Relaxed surfaces of PbP3 (R-3m)

Miller indices refer to the conventional cell with roughly a = 7.5 Å, c = 11.2 Å. A slab's termination, or an adsorbate's site, needn't be the most stable one. Unless it was free, the lattice is the bulk crystal's, which may come from another functional.

A (10-11) slab (18 P and 6 Pb atoms), relaxed in r2SCAN+rVV10:
24
Lattice="5.7388 0 0 -0.7383 5.6911 0 0 0 28.6063" pbc="T T F"
Pb 2.903 2.491 7.208
P 0.066 4.985 7.336
P -0.122 2.845 7.717
P 2.164 5.446 7.717
P 0.182 2.619 9.867
P 2.426 5.173 9.867
P 2.374 2.957 10.004
Pb -0.575 5.547 10.089
Pb 2.471 2.872 12.841
P -0.464 5.45 12.908
P 2.433 0.11 13.205
P 5.204 3.264 13.205
P -0.386 3.133 15.401
P 1.844 5.67 15.401
P 1.773 3.485 15.698
Pb 5.315 0.372 15.765
Pb 1.883 3.388 18.517
P 5.412 0.287 18.603
P 1.865 0.624 18.739
P 4.621 3.761 18.739
P 2.169 0.399 20.889
P 4.884 3.489 20.889
P 1.243 3.95 21.27
Pb 4.882 0.752 21.399

A (21-31) slab (30 P and 10 Pb atoms), relaxed in r2SCAN+rVV10:
40
Lattice="5.7388 0 0 2.215 13.2932 0 0 0 27.5104" pbc="T T F"
P 5.422 7.345 6.997
P 3.484 8.174 7.229
Pb 2.812 5.282 8.258
P 5.834 5.793 8.46
P 3.08 8.615 9.316
Pb 6.113 9.094 9.446
P 4.852 2.322 9.582
P 2.764 2.901 9.804
P 5.541 6.545 10.504
P 3.322 6.821 10.559
Pb 2.056 0.049 10.746
P 5.094 0.616 10.904
P 2.507 3.54 11.878
Pb 5.527 4.034 11.863
P 6.194 10.318 12.037
P 4.07 10.866 12.155
P 4.78 1.249 12.979
P 2.591 1.629 13.005
Pb 3.252 8.022 13.164
P 6.268 8.518 13.293
P 3.901 11.592 14.217
Pb 6.917 12.088 14.346
P 5.363 5.188 14.506
P 3.174 5.568 14.531
P 6.099 9.244 15.356
P 3.975 9.792 15.473
Pb 2.426 2.783 15.647
P 5.447 3.277 15.632
P 2.86 6.201 16.606
Pb 5.898 6.768 16.764
P 2.413 0.273 17.006
P 6.847 13.29 16.951
P 5.19 3.916 17.706
P 3.102 4.495 17.928
Pb 4.056 11.016 18.065
P 7.089 11.495 18.195
P 2.12 1.025 19.051
Pb 5.142 1.535 19.253
P 6.684 11.937 20.282
P 4.747 12.765 20.514

A (0001) slab (18 P and 6 Pb atoms), relaxed in r2SCAN+rVV10:
24
Lattice="7.5758 0 0 -3.7879 6.5608 0 0 0 23.6668" pbc="T T F"
Pb 0 0 7.233
P -1.699 3.393 7.678
P 1.699 3.393 7.678
P 0 6.336 7.678
P 0 2.404 8.693
P -1.706 5.359 8.693
P 1.706 5.359 8.693
Pb 3.788 2.187 9.005
Pb 0 4.374 10.976
P 2.103 1.214 11.309
P 5.473 1.214 11.309
P 3.788 4.132 11.309
P 3.788 0.242 12.358
P 2.103 3.16 12.358
P 5.473 3.16 12.358
Pb 0 0 12.69
Pb 3.788 2.187 14.661
P 0 1.969 14.973
P -2.082 5.576 14.973
P 2.082 5.576 14.973
P 1.699 0.981 15.989
P 5.876 0.981 15.989
P 3.788 4.599 15.989
Pb 0 4.374 16.434

A (12-32) slab (30 P and 10 Pb atoms), relaxed in r2SCAN+rVV10 with the first 12 atoms held:
40
Lattice="8.6221 0 0 0.9829 9.453 0 0 0 25.4777" pbc="T T F"
P 0.426 4.021 11.242
P 4.737 3.714 11.471
P 5.851 9.12 11.741
P 1.54 8.813 11.97
Pb 7.222 2.543 12.747
P 2.905 7.247 12.718
Pb 7.677 7.257 12.73
P 3.372 2.552 12.759
P 4.737 0.986 13.507
P 0.426 0.679 13.737
P 1.54 6.085 14.007
P 5.851 5.778 14.236
P 0.82 5.514 7.166
P 8.62 3.507 7.589
P 2.979 5.498 7.588
P 3.226 7.586 7.788
Pb 7.602 0.588 8.183
Pb 6.155 4.588 8.282
P 8.49 6.789 8.745
P 1.622 8.083 9.148
P 0.603 2.663 9.484
P 4.992 2.452 9.699
Pb 2.521 0.794 10.43
P 7.675 5.569 10.424
P 6.283 0.877 10.543
Pb 2.771 5.415 10.508
P 8.616 8.922 14.935
Pb 3.506 4.384 14.97
Pb 3.756 9.005 15.048
P 7.224 4.23 15.054
P 1.285 7.347 15.779
P 5.673 7.136 15.993
P 4.655 1.716 16.33
P 6.409 3.01 16.733
Pb 8.744 5.211 17.195
Pb 7.297 9.212 17.295
P 3.051 2.213 17.69
P 3.298 4.301 17.89
P 6.279 6.292 17.889
P 5.457 4.285 18.312

A (11-20) slab (18 P and 6 Pb atoms), relaxed in r2SCAN+rVV10:
24
Lattice="5.7388 0 0 1.4767 8.4947 0 0 0 25.4007" pbc="T T F"
P 4.579 3.823 7.013
P 2.636 4.671 7.013
Pb 1.952 2.242 8.861
P 4.993 2.791 8.876
P 2.223 5.704 8.876
Pb 5.264 6.252 8.861
P 4.718 4.113 10.607
P 2.498 4.381 10.607
P 1.797 0.248 10.944
P 5.418 8.247 10.944
P 1.605 1.535 12.7
Pb 4.654 2.132 12.7
Pb 2.562 6.362 12.7
P 5.61 6.96 12.7
P 1.797 0.248 14.456
P 5.418 8.247 14.456
P 4.718 4.113 14.794
P 2.498 4.381 14.794
Pb 1.952 2.242 16.54
P 4.993 2.791 16.525
P 2.223 5.704 16.525
Pb 5.264 6.252 16.54
P 4.579 3.823 18.388
P 2.636 4.671 18.388

A (40-41) slab (42 P and 14 Pb atoms), relaxed in r2SCAN+rVV10:
56
Lattice="7.5758 0 0 -3.7879 15.0208 0 0 0 27.8998" pbc="T T F"
P 3.788 5.075 6.907
P 1.918 5.081 7.856
P 5.657 5.081 7.856
Pb 3.788 2.257 8.444
P 0 1.785 8.825
Pb 3.788 7.561 9.503
P 1.725 0.86 9.739
P 5.851 0.86 9.739
P 2.135 5.356 10.04
P 5.441 5.356 10.04
Pb 3.788 13.321 10.323
P 0 12.568 10.375
P 3.788 4.015 10.681
Pb 0 3.778 11.021
P -1.751 11.591 11.23
P 1.751 11.591 11.23
Pb 0 8.963 11.831
P 1.716 1.195 11.902
P 5.86 1.195 11.902
P 3.788 8.436 12.131
Pb 0 14.464 12.585
P 3.788 14.979 12.574
P 2.045 7.337 12.895
P 5.531 7.337 12.895
P -1.705 11.98 13.389
P 1.705 11.98 13.389
Pb 3.788 4.818 13.513
P 0 4.483 13.86
P 0 10.711 14.039
Pb 3.788 10.376 14.387
P 1.705 3.214 14.511
P 5.871 3.214 14.511
P 2.045 7.857 15.005
P 5.531 7.857 15.005
P 3.788 0.215 15.326
Pb 0 0.73 15.315
P 3.788 6.758 15.769
P -1.716 13.999 15.998
P 1.716 13.999 15.998
Pb 0 6.231 16.069
P 1.751 3.603 16.67
P 5.825 3.603 16.67
Pb 0 11.416 16.879
P 3.788 11.179 17.219
P 0 2.625 17.525
Pb 3.788 1.873 17.577
P -2.135 9.838 17.86
P 2.135 9.838 17.86
P -1.725 14.334 18.16
P 1.725 14.334 18.16
Pb 3.788 7.633 18.396
P 0 13.409 19.075
Pb 3.788 12.937 19.456
P -1.918 10.112 20.043
P 1.918 10.112 20.043
P 3.788 10.119 20.993

A (22-43) slab (42 P and 14 Pb atoms), relaxed in r2SCAN+rVV10:
56
Lattice="8.6221 0 0 -3.3282 12.6925 0 0 0 28.034" pbc="T T F"
P 6.384 0.621 7.398
P 6.005 2.675 7.575
Pb 2.799 0.694 7.841
P 1.806 12.128 8.776
P 4.697 3.576 8.95
P -2.365 11.764 9.11
P -1.146 9.995 9.417
Pb 3.657 10.058 9.533
P 3.636 2.054 10.134
Pb 7.587 2.144 10.198
P 6.191 8.701 10.58
P 5.174 0.546 10.694
P 1.781 8.341 10.677
Pb -0.769 6.519 11.007
P 3.053 6.592 11.008
P 0.548 0 11.051
Pb -0.145 11.371 11.875
P 4.428 11.277 11.964
P 1.749 5.227 12.106
P 5.958 4.841 12.264
P 5.812 9.632 12.536
Pb 3.424 3.161 12.742
P 1.416 9.19 12.659
P 7.263 3.146 12.789
P -0.015 7.72 13.514
Pb 3.941 7.79 13.472
P 5.892 1.779 13.809
P 1.541 1.439 13.941
P 1.408 6.116 14.093
P 5.679 5.777 14.225
P -0.365 12.528 14.52
Pb 4.302 12.458 14.562
P 4.308 4.41 15.245
Pb -0.475 4.395 15.292
P -1.796 11.059 15.375
P 2.43 10.616 15.498
P 5.613 2.715 15.77
P 1.199 2.329 15.928
P 3.814 8.971 16.07
Pb -0.234 8.877 16.159
P -0.104 0.963 17.026
Pb 3.717 1.036 17.027
P 2.4 7.556 16.983
P 6.396 7.01 17.34
P -2.16 11.907 17.357
P 2.052 11.547 17.454
Pb 3.984 5.412 17.836
P -0.687 5.502 17.9
Pb 4.585 10.191 18.501
P 0.766 10.254 18.617
P 1.985 8.485 18.924
P 6.873 3.98 19.084
P 6.436 8.12 19.258
Pb 0.149 6.862 20.193
P 5.566 4.881 20.459
P 5.187 6.935 20.636

A (02-21) slab (24 P and 8 Pb atoms), relaxed in r2SCAN+rVV10:
32
Lattice="7.5758 0 0 -3.7879 7.7455 0 0 0 27.9162" pbc="T T F"
P 0 6.351 7.309
P -1.867 5.841 8.112
P 1.867 5.841 8.112
Pb 0 2.765 8.539
Pb 3.788 0.419 9.858
P -1.642 4.601 9.922
P 1.642 4.601 9.922
P 0 0.689 10.393
P 0 5.533 11.098
Pb 3.788 5.539 11.53
P 1.737 1.234 11.615
P 5.839 1.234 11.615
Pb 0 3.313 13.084
P -2.088 7.516 13.229
P 2.088 7.516 13.229
P 3.788 3.548 13.476
P 0 0.493 14.44
P -2.088 4.27 14.687
P 2.088 4.27 14.687
Pb 3.788 0.728 14.832
P 2.051 2.806 16.301
P 5.525 2.806 16.301
Pb 3.788 6.247 16.386
P 0 6.253 16.818
P 3.788 3.352 17.523
P -1.642 7.185 17.995
P 1.642 7.185 17.995
Pb 0 3.621 18.059
Pb 3.788 1.275 19.377
P -1.867 5.945 19.805
P 1.867 5.945 19.805
P 0 5.435 20.608

A (10-10) slab (30 P and 10 Pb atoms), relaxed in r2SCAN+rVV10:
40
Lattice="7.5758 0 0 0 11.1456 0 0 0 27.0994" pbc="T T F"
P 3.788 5.64 6.978
P 1.919 5.775 7.921
P 5.657 5.775 7.921
Pb 3.788 3.062 8.907
Pb 3.788 8.446 9.194
P 0 2.53 9.31
P 2.133 6.342 10.048
P 5.443 6.342 10.048
P 1.739 1.793 10.359
P 5.837 1.793 10.359
P 3.788 5.108 10.878
Pb 0 4.872 11.19
Pb 0 10.469 11.366
P 3.788 9.854 11.61
P 1.718 2.479 12.435
P 5.858 2.479 12.435
P 2.039 8.898 12.537
P 5.536 8.898 12.537
P 0 1.359 13.29
Pb 3.788 6.446 13.489
Pb 3.788 0.984 13.61
P 0 6.072 13.809
P 2.039 9.678 14.562
P 5.536 9.678 14.562
P 1.718 4.951 14.665
P 5.858 4.951 14.665
P 3.788 8.721 15.489
Pb 0 8.106 15.734
Pb 0 2.558 15.91
P 3.788 2.322 16.221
P 1.739 5.637 16.741
P 5.837 5.637 16.741
P 2.133 1.088 17.052
P 5.443 1.088 17.052
P 0 4.9 17.79
Pb 3.788 10.13 17.906
Pb 3.788 4.369 18.192
P 1.919 1.655 19.179
P 5.657 1.655 19.179
P 3.788 1.79 20.121

A (10-14) slab (24 P and 8 Pb atoms), relaxed in r2SCAN+rVV10:
32
Lattice="7.5758 0 0 0 9.504 0 0 0 23.8076" pbc="T T F"
P 1.744 2.749 7.442
P 5.832 2.749 7.442
P 0 4 7.672
Pb 3.788 9.15 8.009
Pb 3.788 4.483 8.106
P 0 9.48 8.373
P 1.715 1.224 8.998
P 5.861 1.224 8.998
P 2.051 6.389 9.833
P 5.525 6.389 9.833
P 3.788 7.659 10.333
Pb 0 3.256 10.568
Pb 0 8.038 10.646
P 3.788 3.649 10.845
P 2.086 4.931 11.469
P 5.489 4.931 11.469
P 1.701 0.318 12.338
P 5.874 0.318 12.338
P 0 1.599 12.963
Pb 3.788 1.992 13.24
Pb 3.788 6.714 13.162
P 0 7.094 13.475
P 1.737 8.364 13.974
P 5.839 8.364 13.974
P 2.073 4.024 14.809
P 5.503 4.024 14.809
P 3.788 5.273 15.435
Pb 0 0.766 15.702
Pb 0 5.603 15.799
P 3.788 1.249 16.136
P 2.044 2.5 16.366
P 5.532 2.5 16.366
